Relaxed crystal structures

Cu2Mg3O2(AsO4)2 (P-1), relaxed in r2SCAN+U:
{"group": "P-1", "cell": {"a": 5.212, "b": 6.504, "c": 6.266, "alpha": 98.54, "beta": 94.43, "gamma": 98.12}, "sites": [["Mg", "1a", 0, 0, 0], ["Mg", "2i", 0.188, 0.6743, 0.2508], ["Cu", "2i", 0.2198, 0.1505, 0.5353], ["As", "2i", 0.3984, 0.6537, 0.7675], ["O", "2i", 0.0479, 0.9469, 0.2977], ["O", "2i", 0.1804, 0.4316, 0.6901], ["O", "2i", 0.3013, 0.3919, 0.1581], ["O", "2i", 0.2808, 0.7977, 0.973], ["O", "2i", 0.4223, 0.7725, 0.542]]}

Cu2VO5 (C2/m), relaxed in r2SCAN+U:
{"group": "C2/m", "cell": {"a": 9.072, "b": 6.669, "c": 8.427, "beta": 125.54}, "sites": [["Cu", "4e", 0.25, 0.25, 0], ["Cu", "4i", 0.0519, 0, 0.2138], ["V", "4i", 0.1321, 0.5, 0.3111], ["O", "4i", 0.1796, 0, 0.0329], ["O", "4i", 0.2217, 0.5, 0.5516], ["O", "4i", 0.2928, 0.5, 0.2817], ["O", "8j", 0.9974, 0.2806, 0.1927]]}

Cu3SiO4 (Cccm), relaxed in r2SCAN+U:
{"group": "Cccm", "cell": {"a": 3.806, "b": 11.134, "c": 9.496}, "sites": [["Cu", "4c", 0, 0, 0], ["Cu", "8k", 0.25, 0.25, 0.1475], ["Si", "4b", 0, 0.5, 0.25], ["O", "16m", 0.2304, 0.4154, 0.1442]]}
